Relaxed structures: Fm-3m Cu(110) on R3c BiAlO3(11-20)

9 cells of Cu(110) on 2 of BiAlO3(11-20), with [1-1-4] along [2-201]; the film is strained by +1.0% and −0.1% in the plane and −0.2% along its normal. The learned potential PET-MAD placed the film on the substrate, for up to three pairs of terminations. DFT then relaxed up to 6 Å on each side of the interface, with the rest of the substrate held and the rest of the film rigid, and the same atoms of each slab alone.

The interface (Al28Bi28Cu90O84), relaxed in r2SCAN+rVV10:
230
Lattice="0.0728 7.5934 0 -10.7756 0 0 0 0 44.8" pbc="T T F"
O -8.687 2.393 6.832
O -3.3 2.393 6.832
O -9.256 5.845 7.013
O -3.868 5.845 7.013
Bi -9.886 3.89 7.622
Bi -4.498 3.89 7.622
O -7.458 0.109 7.688
O -2.07 0.109 7.688
Bi -10.605 0.002 8.07
Bi -5.217 0.002 8.07
Al -7.76 1.836 8.218
Al -2.372 1.836 8.218
Al -7.878 6.042 8.268
Al -2.491 6.042 8.268
O -7.944 4.226 8.534
O -2.556 4.226 8.534
O -6.248 1.928 9.212
O -0.86 1.928 9.212
O -6.259 6.167 9.335
O -0.872 6.167 9.335
O -9.077 6.447 9.541
O -3.689 6.447 9.541
O -8.953 1.906 9.586
O -3.565 1.906 9.586
O -10.22 4.067 10.53
O -4.832 4.067 10.53
Al -10.52 2.152 10.702
Al -5.133 2.152 10.702
Bi -8.012 3.925 10.834
Bi -2.624 3.925 10.834
Al -10.436 5.932 10.786
Al -5.048 5.932 10.786
Bi -8.094 0.223 10.971
Bi -2.706 0.223 10.971
O -10.375 0.295 11.137
O -4.987 0.295 11.137
O -8.861 5.855 12.025
O -3.473 5.855 12.025
O -6.376 2.397 12.078
O -0.988 2.397 12.078
O -9.05 2.326 12.177
O -3.662 2.326 12.177
O -6.157 5.865 12.304
O -0.769 5.865 12.304
O -7.623 0.262 13.279
O -2.235 0.262 13.279
Bi -10.713 0.044 13.493
Bi -5.325 0.044 13.493
Al -7.752 2.116 13.493
Al -2.364 2.116 13.493
Bi -10.676 3.841 13.493
Bi -5.289 3.841 13.493
Al -7.716 5.913 13.493
Al -2.328 5.913 13.493
O -7.587 4.058 13.707
O -2.199 4.058 13.707
O -6.194 2.068 14.681
O -0.806 2.068 14.681
O -9.063 6.168 14.766
O -3.676 6.168 14.766
O -6.37 6.168 14.895
O -0.982 6.168 14.895
O -8.887 2.068 14.98
O -3.5 2.068 14.98
O -10.28 4.058 15.954
O -4.893 4.058 15.954
Bi -8.019 0.044 16.168
Bi -2.631 0.044 16.168
Al -10.446 2.116 16.168
Al -5.058 2.116 16.168
Bi -7.983 3.841 16.168
Bi -2.595 3.841 16.168
Al -10.41 5.913 16.168
Al -5.022 5.913 16.168
O -10.317 0.262 16.382
O -4.929 0.262 16.382
O -6.406 2.372 17.442
O -1.018 2.372 17.442
O -8.851 5.865 17.357
O -3.463 5.865 17.357
O -9.1 2.372 17.571
O -3.712 2.372 17.571
O -6.157 5.865 17.655
O -0.769 5.865 17.655
O -7.623 0.262 18.63
O -2.235 0.262 18.63
Bi -10.713 0.044 18.844
Bi -5.325 0.044 18.844
Al -7.752 2.116 18.844
Al -2.364 2.116 18.844
Bi -10.676 3.841 18.844
Bi -5.289 3.841 18.844
Al -7.716 5.913 18.844
Al -2.328 5.913 18.844
O -7.587 4.058 19.058
O -2.199 4.058 19.058
O -6.216 2.071 20.074
O -0.848 2.074 20.109
O -9.081 6.196 20.08
O -3.659 6.155 20.109
O -0.983 6.18 20.242
O -8.913 2.041 20.279
O -3.526 2.041 20.307
O -6.367 6.157 20.256
O -10.269 4.057 21.234
O -4.875 4.059 21.3
Bi -2.685 0.069 21.445
Bi -8.006 3.903 21.406
Bi -8.091 0.161 21.453
Bi -2.619 3.903 21.454
Al -10.435 5.959 21.535
Al -10.498 2.143 21.616
Al -5.062 2.077 21.585
Al -5.048 5.957 21.585
O -4.88 0.238 21.706
O -10.305 0.283 21.76
O -8.835 5.764 22.583
O -3.409 5.734 22.664
O -9.06 2.421 22.815
O -6.315 2.372 22.937
O -3.648 2.429 22.903
O -0.764 5.686 22.987
O -0.969 2.509 23.13
O -6.14 5.743 23.071
O -2.167 0.17 24.022
O -7.829 0.272 23.958
Al -7.777 2.228 24.026
Al -7.745 5.893 24.007
Al -2.42 1.88 24.062
Al -2.378 6.038 24.146
Bi -5.261 3.999 24.189
Bi -10.545 4.245 24.223
O -7.46 4.08 24.461
Bi -10.103 0.415 24.762
O -1.544 4.832 25.205
O -9.154 6.044 25.191
O -3.838 5.935 25.267
Bi -5.455 7.48 25.318
O -8.739 2.078 25.577
O -2.943 2.275 25.691
Cu -4.752 1.932 26.77
Cu -2.469 0.857 26.935
Cu -7.234 2.465 26.915
Cu -9.688 3.194 26.974
Cu -1.387 4.146 26.983
Cu -3.81 5.038 26.982
Cu -8.611 6.533 27.01
Cu -6.279 5.735 27.054
Cu -0.15 7.516 27.209
Cu -6.735 0.341 28.109
Cu -4.311 7.185 28.13
Cu -9.107 1.118 28.237
Cu -0.73 2.068 28.233
Cu -5.555 3.725 28.198
Cu -10.351 5.3 28.236
Cu -1.964 6.279 28.227
Cu -3.13 2.954 28.27
Cu -7.956 4.473 28.262
Cu -2.564 0.776 29.431
Cu -4.949 1.616 29.393
Cu -7.334 2.408 29.448
Cu -3.754 5.011 29.435
Cu -8.486 6.629 29.435
Cu -9.724 3.24 29.469
Cu -1.352 4.147 29.469
Cu -6.113 5.824 29.47
Cu -0.104 7.478 29.553
Cu -6.751 0.332 30.693
Cu -9.144 1.163 30.727
Cu -0.765 2.015 30.729
Cu -3.157 2.859 30.728
Cu -5.537 3.693 30.721
Cu -7.911 4.537 30.735
Cu -10.294 5.377 30.738
Cu -1.921 6.232 30.733
Cu -4.296 7.094 30.686
Cu -4.954 1.585 31.95
Cu -2.566 0.747 31.962
Cu -7.34 2.428 31.966
Cu -9.725 3.278 31.969
Cu -1.34 4.12 31.967
Cu -3.724 4.974 31.953
Cu -6.099 5.817 31.963
Cu -8.485 6.658 31.957
Cu -0.104 7.497 31.999
Cu -6.759 0.327 33.232
Cu -9.145 1.17 33.232
Cu -0.756 2.014 33.232
Cu -3.143 2.858 33.232
Cu -5.529 3.701 33.232
Cu -7.916 4.545 33.232
Cu -10.302 5.389 33.232
Cu -1.913 6.232 33.232
Cu -4.3 7.076 33.232
Cu -2.564 0.748 34.465
Cu -4.95 1.591 34.465
Cu -7.337 2.435 34.465
Cu -9.723 3.279 34.465
Cu -1.334 4.123 34.465
Cu -3.721 4.966 34.465
Cu -6.107 5.81 34.465
Cu -8.494 6.654 34.465
Cu -0.105 7.497 34.465
Cu -6.755 0.325 35.695
Cu -9.142 1.169 35.695
Cu -0.753 2.013 35.695
Cu -3.139 2.856 35.695
Cu -5.526 3.7 35.695
Cu -7.912 4.544 35.695
Cu -10.299 5.388 35.695
Cu -1.909 6.231 35.695
Cu -4.296 7.075 35.695
Cu -2.562 0.745 36.99
Cu -4.949 1.589 36.99
Cu -7.335 2.432 36.99
Cu -9.722 3.276 36.99
Cu -1.333 4.12 36.99
Cu -3.719 4.963 36.99
Cu -6.106 5.807 36.99
Cu -8.492 6.651 36.99
Cu -0.103 7.495 36.99
Cu -6.758 0.322 38.116
Cu -9.144 1.166 38.116
Cu -0.755 2.01 38.116
Cu -3.142 2.853 38.116
Cu -5.528 3.697 38.116
Cu -7.915 4.541 38.116
Cu -10.301 5.384 38.116
Cu -1.912 6.228 38.116
Cu -4.298 7.072 38.116

The strained slab of Fm-3m Cu(110) alone (Cu90), relaxed in r2SCAN+rVV10:
90
Lattice="0.0728 7.5934 0 -10.7756 0 0 0 0 25.6" pbc="T T F"
Cu -8.92 0.597 7.234
Cu -0.53 1.44 7.234
Cu -2.916 2.285 7.234
Cu -5.303 3.129 7.233
Cu -7.69 3.972 7.234
Cu -10.076 4.816 7.234
Cu -1.687 5.66 7.234
Cu -4.074 6.503 7.234
Cu -6.46 7.347 7.234
Cu -2.339 0.175 8.36
Cu -4.725 1.02 8.359
Cu -7.111 1.863 8.359
Cu -9.498 2.707 8.36
Cu -1.108 3.55 8.36
Cu -3.495 4.394 8.36
Cu -5.882 5.238 8.36
Cu -8.268 6.081 8.36
Cu -10.655 6.925 8.36
Cu -8.919 0.598 9.663
Cu -0.53 1.442 9.664
Cu -2.917 2.285 9.664
Cu -5.303 3.129 9.663
Cu -7.69 3.973 9.664
Cu -10.076 4.816 9.664
Cu -1.687 5.66 9.664
Cu -4.074 6.504 9.663
Cu -6.46 7.348 9.663
Cu -2.339 0.176 10.902
Cu -4.725 1.02 10.901
Cu -7.112 1.864 10.901
Cu -9.499 2.707 10.902
Cu -1.11 3.551 10.902
Cu -3.496 4.395 10.901
Cu -5.882 5.238 10.901
Cu -8.269 6.082 10.901
Cu -10.655 6.926 10.902
Cu -8.921 0.598 12.162
Cu -0.532 1.442 12.162
Cu -2.918 2.286 12.162
Cu -5.305 3.13 12.161
Cu -7.691 3.973 12.162
Cu -10.078 4.817 12.162
Cu -1.689 5.661 12.162
Cu -4.075 6.504 12.161
Cu -6.461 7.348 12.162
Cu -2.341 0.177 13.422
Cu -4.727 1.021 13.422
Cu -7.114 1.864 13.422
Cu -9.5 2.708 13.422
Cu -1.111 3.552 13.422
Cu -3.497 4.395 13.422
Cu -5.884 5.239 13.422
Cu -8.27 6.083 13.422
Cu -10.657 6.926 13.422
Cu -8.921 0.598 14.654
Cu -0.532 1.442 14.654
Cu -2.919 2.286 14.654
Cu -5.305 3.129 14.654
Cu -7.691 3.973 14.654
Cu -10.078 4.817 14.654
Cu -1.689 5.66 14.654
Cu -4.075 6.504 14.654
Cu -6.462 7.348 14.654
Cu -2.337 0.176 15.884
Cu -4.724 1.019 15.884
Cu -7.11 1.863 15.884
Cu -9.496 2.707 15.884
Cu -1.107 3.55 15.884
Cu -3.494 4.394 15.884
Cu -5.88 5.238 15.884
Cu -8.267 6.082 15.884
Cu -10.653 6.925 15.884
Cu -8.92 0.595 17.179
Cu -0.53 1.439 17.179
Cu -2.917 2.283 17.179
Cu -5.304 3.126 17.179
Cu -7.69 3.97 17.179
Cu -10.076 4.814 17.179
Cu -1.687 5.657 17.179
Cu -4.074 6.501 17.179
Cu -6.46 7.345 17.179
Cu -2.34 0.172 18.306
Cu -4.726 1.016 18.306
Cu -7.112 1.86 18.306
Cu -9.499 2.704 18.306
Cu -1.11 3.547 18.306
Cu -3.496 4.391 18.306
Cu -5.883 5.235 18.306
Cu -8.269 6.078 18.306
Cu -10.656 6.922 18.306

The interface (Al28Bi28Cu90O84), relaxed in r2SCAN+rVV10:
230
Lattice="0.0728 7.5934 0 -10.7756 0 0 0 0 44.8" pbc="T T F"
O -6.263 5.861 6.838
O -0.875 5.861 6.838
O -9.549 2.212 6.993
O -4.161 2.212 6.993
Bi -5.444 0.047 7.739
Bi -0.056 0.047 7.739
O -7.594 0.384 7.71
O -2.206 0.384 7.71
Al -8.064 2.104 8.032
Al -2.676 2.104 8.032
Bi -10.579 3.829 7.957
Bi -5.191 3.829 7.957
O -7.77 3.985 8.053
O -2.383 3.985 8.053
Al -7.569 5.832 8.078
Al -2.182 5.832 8.078
O -6.21 2.132 9.072
O -0.822 2.132 9.072
O -9.052 6.189 9.118
O -3.665 6.189 9.118
O -6.391 6.183 9.436
O -1.003 6.183 9.436
O -8.891 2.035 9.619
O -3.503 2.035 9.619
O -10.261 4.073 10.385
O -4.873 4.073 10.385
Bi -8.012 0.033 10.632
Bi -2.624 0.033 10.632
Al -10.481 2.102 10.623
Al -5.094 2.102 10.623
Al -10.412 5.932 10.634
Al -5.024 5.932 10.634
Bi -7.989 3.825 10.703
Bi -2.601 3.825 10.703
O -10.33 0.254 10.881
O -4.942 0.254 10.881
O -8.849 5.852 11.812
O -3.461 5.852 11.812
O -6.426 2.374 11.901
O -1.038 2.374 11.901
O -9.129 2.416 12.099
O -3.741 2.416 12.099
O -6.157 5.865 12.138
O -0.769 5.865 12.138
O -7.623 0.262 13.113
O -2.235 0.262 13.113
Bi -10.713 0.044 13.326
Bi -5.325 0.044 13.326
Al -7.752 2.116 13.326
Al -2.364 2.116 13.326
Bi -10.676 3.841 13.326
Bi -5.289 3.841 13.326
Al -7.716 5.913 13.326
Al -2.328 5.913 13.326
O -7.587 4.058 13.54
O -2.199 4.058 13.54
O -6.194 2.068 14.515
O -0.806 2.068 14.515
O -9.063 6.168 14.6
O -3.676 6.168 14.6
O -6.37 6.168 14.729
O -0.982 6.168 14.729
O -8.887 2.068 14.814
O -3.5 2.068 14.814
O -10.28 4.058 15.788
O -4.893 4.058 15.788
Bi -8.019 0.044 16.002
Bi -2.631 0.044 16.002
Al -10.446 2.116 16.002
Al -5.058 2.116 16.002
Bi -7.983 3.841 16.002
Bi -2.595 3.841 16.002
Al -10.41 5.913 16.002
Al -5.022 5.913 16.002
O -10.317 0.262 16.216
O -4.929 0.262 16.216
O -8.851 5.865 17.191
O -3.463 5.865 17.191
O -6.406 2.372 17.275
O -1.018 2.372 17.275
O -9.1 2.372 17.405
O -3.712 2.372 17.405
O -6.157 5.865 17.489
O -0.769 5.865 17.489
O -7.623 0.262 18.464
O -2.235 0.262 18.464
Bi -10.713 0.044 18.678
Bi -5.325 0.044 18.678
Al -7.752 2.116 18.678
Al -2.364 2.116 18.678
Bi -10.676 3.841 18.678
Bi -5.289 3.841 18.678
Al -7.716 5.913 18.678
Al -2.328 5.913 18.678
O -7.587 4.058 18.892
O -2.199 4.058 18.892
O -6.172 2.035 19.839
O -0.792 2.04 19.889
O -9.074 6.263 19.943
O -3.647 6.138 19.957
O -6.398 6.188 20.129
O -0.948 6.198 20.082
O -8.865 2.001 20.208
O -3.5 2.038 20.176
O -10.254 4.069 20.998
O -4.962 4.062 21.08
Bi -2.729 0.097 21.191
Bi -8.002 0.103 21.256
Bi -2.704 3.937 21.32
Al -10.386 5.872 21.347
Al -10.471 2.225 21.431
Bi -7.926 3.895 21.36
Al -5.118 2.107 21.463
Al -5.135 5.926 21.526
O -4.906 0.232 21.572
O -10.311 0.336 21.767
O -6.579 2.268 22.507
O -8.828 5.828 22.479
O -3.558 5.701 22.58
O -1.077 2.524 22.669
O -3.743 2.512 22.8
O -9.173 2.635 22.839
O -0.652 5.747 22.858
O -6.349 5.668 22.958
O -2.265 0.234 23.732
Al -7.776 2.032 23.773
Al -2.381 1.96 23.765
O -8.19 0.336 23.999
Al -7.885 6.146 24.045
Bi -10.56 7.521 24.002
Al -2.775 6.229 24.069
Bi -0.1 4.058 24.343
Bi -5.396 4.535 24.616
O -7.282 3.127 25.024
O -9.498 5.806 24.997
O -1.742 5.269 25.1
O -4.204 6.404 25.097
O -1.704 2.421 25.313
Bi -5.154 1.057 25.453
O -6.91 5.743 25.512
Cu -0.569 1.516 26.781
Cu -2.965 2.312 26.832
Cu -7.613 4.005 26.789
Cu -9.007 0.607 26.942
Cu -9.929 5.026 26.88
Cu -6.638 7.192 26.922
Cu -1.642 5.685 26.96
Cu -4.073 6.454 27.033
Cu -5.21 3.216 27.142
Cu -9.49 2.786 27.983
Cu -2.333 0.219 28.117
Cu -4.73 1.011 28.14
Cu -7.116 1.837 28.057
Cu -1.071 3.596 28.114
Cu -10.685 7.024 28.115
Cu -3.434 4.424 28.208
Cu -5.868 5.231 28.261
Cu -8.276 6.097 28.256
Cu -0.521 1.506 29.32
Cu -7.697 3.942 29.322
Cu -10.089 4.845 29.34
Cu -8.911 0.648 29.376
Cu -2.908 2.31 29.362
Cu -1.666 5.716 29.381
Cu -4.06 6.53 29.429
Cu -6.448 7.376 29.405
Cu -5.303 3.136 29.501
Cu -2.319 0.221 30.642
Cu -7.112 1.88 30.632
Cu -9.501 2.736 30.601
Cu -1.113 3.58 30.635
Cu -10.636 6.966 30.636
Cu -4.711 1.045 30.658
Cu -3.486 4.422 30.684
Cu -5.894 5.264 30.699
Cu -8.269 6.096 30.677
Cu -8.916 0.635 31.889
Cu -0.519 1.474 31.87
Cu -2.908 2.311 31.896
Cu -5.304 3.149 31.933
Cu -7.698 3.984 31.875
Cu -10.079 4.833 31.878
Cu -1.677 5.696 31.884
Cu -4.064 6.539 31.908
Cu -6.459 7.382 31.903
Cu -2.335 0.204 33.161
Cu -4.721 1.048 33.161
Cu -7.108 1.891 33.161
Cu -9.494 2.735 33.161
Cu -1.105 3.579 33.161
Cu -3.492 4.423 33.161
Cu -5.878 5.266 33.161
Cu -8.265 6.11 33.161
Cu -10.651 6.954 33.161
Cu -8.915 0.625 34.394
Cu -0.526 1.469 34.394
Cu -2.913 2.313 34.394
Cu -5.299 3.156 34.394
Cu -7.686 4 34.394
Cu -10.072 4.844 34.394
Cu -1.683 5.688 34.394
Cu -4.069 6.531 34.394
Cu -6.456 7.375 34.394
Cu -2.331 0.203 35.624
Cu -4.718 1.046 35.624
Cu -7.104 1.89 35.624
Cu -9.491 2.734 35.624
Cu -1.101 3.578 35.624
Cu -3.488 4.421 35.624
Cu -5.874 5.265 35.624
Cu -8.261 6.109 35.624
Cu -10.647 6.952 35.624
Cu -8.914 0.622 36.919
Cu -0.525 1.466 36.919
Cu -2.911 2.31 36.919
Cu -5.298 3.154 36.919
Cu -7.684 3.997 36.919
Cu -10.071 4.841 36.919
Cu -1.681 5.685 36.919
Cu -4.068 6.528 36.919
Cu -6.454 7.372 36.919
Cu -2.334 0.2 38.045
Cu -4.72 1.043 38.045
Cu -7.107 1.887 38.045
Cu -9.493 2.731 38.045
Cu -1.104 3.574 38.045
Cu -3.49 4.418 38.045
Cu -5.877 5.262 38.045
Cu -8.263 6.106 38.045
Cu -10.65 6.949 38.045

The interface (Al28Bi28Cu90O84), relaxed in r2SCAN+rVV10:
230
Lattice="0.0728 7.5934 0 -10.7756 0 0 0 0 44.8" pbc="T T F"
O -6.6 2.322 6.855
O -1.212 2.322 6.855
O -6.362 5.783 7.018
O -0.974 5.783 7.018
Bi -5.538 3.905 7.752
Bi -0.15 3.905 7.752
Bi -5.542 0.099 7.929
Bi -0.154 0.099 7.929
O -7.725 0.223 7.918
O -2.337 0.223 7.918
Al -7.655 2.039 8.317
Al -2.267 2.039 8.317
Al -7.65 5.962 8.357
Al -2.262 5.962 8.357
O -7.6 4.07 8.462
O -2.212 4.07 8.462
O -6.21 1.868 9.396
O -0.823 1.868 9.396
O -9.107 6.189 9.375
O -3.719 6.189 9.375
O -8.938 2.037 9.572
O -3.55 2.037 9.572
O -6.343 6.305 9.582
O -0.955 6.305 9.582
O -10.29 4.061 10.583
O -4.903 4.061 10.583
Al -10.466 2.127 10.792
Al -5.079 2.127 10.792
Al -10.407 5.93 10.797
Al -5.02 5.93 10.797
Bi -8.056 0.138 10.886
Bi -2.668 0.138 10.886
Bi -8.051 3.9 10.882
Bi -2.663 3.9 10.882
O -10.279 0.266 11.13
O -4.892 0.266 11.13
O -8.844 5.84 12.004
O -3.456 5.84 12.004
O -6.387 2.368 12.116
O -0.999 2.368 12.116
O -9.074 2.361 12.202
O -3.686 2.361 12.202
O -6.157 5.865 12.311
O -0.769 5.865 12.311
O -7.623 0.262 13.286
O -2.235 0.262 13.286
Bi -10.713 0.044 13.5
Bi -5.325 0.044 13.5
Al -7.752 2.116 13.5
Al -2.364 2.116 13.5
Bi -10.676 3.841 13.5
Bi -5.289 3.841 13.5
Al -7.716 5.913 13.5
Al -2.328 5.913 13.5
O -7.587 4.058 13.714
O -2.199 4.058 13.714
O -6.194 2.068 14.689
O -0.806 2.068 14.689
O -9.063 6.168 14.773
O -3.676 6.168 14.773
O -6.37 6.168 14.903
O -0.982 6.168 14.903
O -8.887 2.068 14.987
O -3.5 2.068 14.987
O -10.28 4.058 15.962
O -4.893 4.058 15.962
Bi -8.019 0.044 16.176
Bi -2.631 0.044 16.176
Al -10.446 2.116 16.176
Al -5.058 2.116 16.176
Bi -7.983 3.841 16.176
Bi -2.595 3.841 16.176
Al -10.41 5.913 16.176
Al -5.022 5.913 16.176
O -10.317 0.262 16.39
O -4.929 0.262 16.39
O -6.406 2.372 17.449
O -1.018 2.372 17.449
O -8.851 5.865 17.364
O -3.463 5.865 17.364
O -9.1 2.372 17.578
O -3.712 2.372 17.578
O -6.157 5.865 17.663
O -0.769 5.865 17.663
O -7.623 0.262 18.637
O -2.235 0.262 18.637
Bi -10.713 0.044 18.851
Bi -5.325 0.044 18.851
Al -7.752 2.116 18.851
Al -2.364 2.116 18.851
Bi -10.676 3.841 18.851
Bi -5.289 3.841 18.851
Al -7.716 5.913 18.851
Al -2.328 5.913 18.851
O -7.587 4.058 19.065
O -2.199 4.058 19.065
O -6.148 2.02 20.003
O -0.826 2.09 20.049
O -9.041 6.147 20.138
O -0.937 6.119 20.201
O -6.293 6.178 20.209
O -8.907 2.073 20.294
O -3.551 6.048 20.284
O -3.461 2.064 20.404
O -4.852 4.032 21.244
O -10.32 4.041 21.306
Bi -2.627 4.046 21.365
Bi -8.168 0.154 21.497
Al -5.051 2.096 21.517
Bi -8.088 3.917 21.507
Bi -2.604 0.178 21.574
Al -10.521 2.17 21.605
Al -10.482 5.895 21.593
Al -5.04 5.952 21.555
O -10.395 0.269 21.688
O -4.838 0.246 21.783
O -6.38 2.468 22.707
O -8.944 5.916 22.73
O -9.072 2.214 22.844
O -1.075 2.213 22.898
O -6.245 5.655 22.882
O -3.669 5.567 22.98
O -0.902 5.843 22.953
O -3.789 2.464 23.113
O -2.5 0.116 23.85
O -7.631 0.227 23.947
Al -7.662 2.131 23.949
Al -7.639 5.906 23.975
Bi -5.175 3.988 24.052
Al -2.23 5.801 24.141
Bi -0.287 0.318 24.216
Al -2.318 2.447 24.162
O -7.834 4.019 24.272
Bi -5.418 0.141 24.662
O -2.582 4.121 24.866
O -6.368 2.035 25.251
Bi -9.851 4.322 25.319
O -6.591 6.021 25.507
O -1.529 1.71 25.591
O -1.198 6.359 25.616
Cu -3.24 4.078 26.808
Cu -2.189 0.033 26.851
Cu -0.926 3.015 26.942
Cu -8.073 5.814 26.917
Cu -6.895 1.592 27.029
Cu -9.288 2.32 27.038
Cu -5.656 4.999 26.954
Cu -10.434 6.594 26.959
Cu -4.516 0.712 27.155
Cu -9.863 4.459 28.149
Cu -1.462 5.294 28.135
Cu -3.821 6.182 28.126
Cu -8.706 0.27 28.19
Cu -5.059 2.905 28.157
Cu -7.482 3.691 28.179
Cu -6.262 7.055 28.247
Cu -0.29 1.05 28.264
Cu -2.732 1.973 28.255
Cu -6.883 1.569 29.435
Cu -0.87 3.225 29.417
Cu -3.261 4.092 29.367
Cu -5.662 4.941 29.42
Cu -8.057 5.755 29.435
Cu -10.434 6.57 29.442
Cu -2.052 7.416 29.399
Cu -4.508 0.707 29.517
Cu -9.267 2.37 29.48
Cu -8.693 0.262 30.722
Cu -0.317 1.115 30.72
Cu -2.68 1.971 30.713
Cu -5.068 2.821 30.692
Cu -7.462 3.654 30.697
Cu -9.846 4.486 30.694
Cu -1.466 5.327 30.674
Cu -3.854 6.168 30.677
Cu -6.241 7.02 30.719
Cu -6.882 1.541 31.945
Cu -0.88 3.23 31.946
Cu -3.268 4.075 31.928
Cu -5.65 4.906 31.944
Cu -10.439 6.59 31.941
Cu -2.045 7.433 31.934
Cu -4.496 0.692 31.97
Cu -9.265 2.383 31.96
Cu -8.042 5.749 31.953
Cu -8.691 0.27 33.215
Cu -0.302 1.114 33.215
Cu -2.689 1.957 33.215
Cu -5.075 2.801 33.215
Cu -7.462 3.645 33.215
Cu -9.848 4.488 33.215
Cu -1.459 5.332 33.215
Cu -3.846 6.176 33.215
Cu -6.232 7.019 33.215
Cu -4.496 0.691 34.447
Cu -6.883 1.535 34.447
Cu -9.269 2.379 34.447
Cu -0.88 3.222 34.447
Cu -3.267 4.066 34.447
Cu -5.653 4.91 34.447
Cu -8.04 5.753 34.447
Cu -10.426 6.597 34.447
Cu -2.037 7.441 34.447
Cu -8.688 0.269 35.677
Cu -0.299 1.112 35.677
Cu -2.685 1.956 35.677
Cu -5.072 2.8 35.677
Cu -7.458 3.643 35.677
Cu -9.845 4.487 35.677
Cu -1.455 5.331 35.677
Cu -3.842 6.175 35.677
Cu -6.228 7.018 35.677
Cu -4.495 0.688 36.972
Cu -6.881 1.532 36.972
Cu -9.268 2.376 36.972
Cu -0.879 3.219 36.972
Cu -3.265 4.063 36.972
Cu -5.652 4.907 36.972
Cu -8.038 5.75 36.972
Cu -10.425 6.594 36.972
Cu -2.035 7.438 36.972
Cu -8.69 0.265 38.099
Cu -0.301 1.109 38.099
Cu -2.688 1.953 38.099
Cu -5.074 2.797 38.099
Cu -7.461 3.64 38.099
Cu -9.847 4.484 38.099
Cu -1.458 5.328 38.099
Cu -3.844 6.171 38.099
Cu -6.231 7.015 38.099
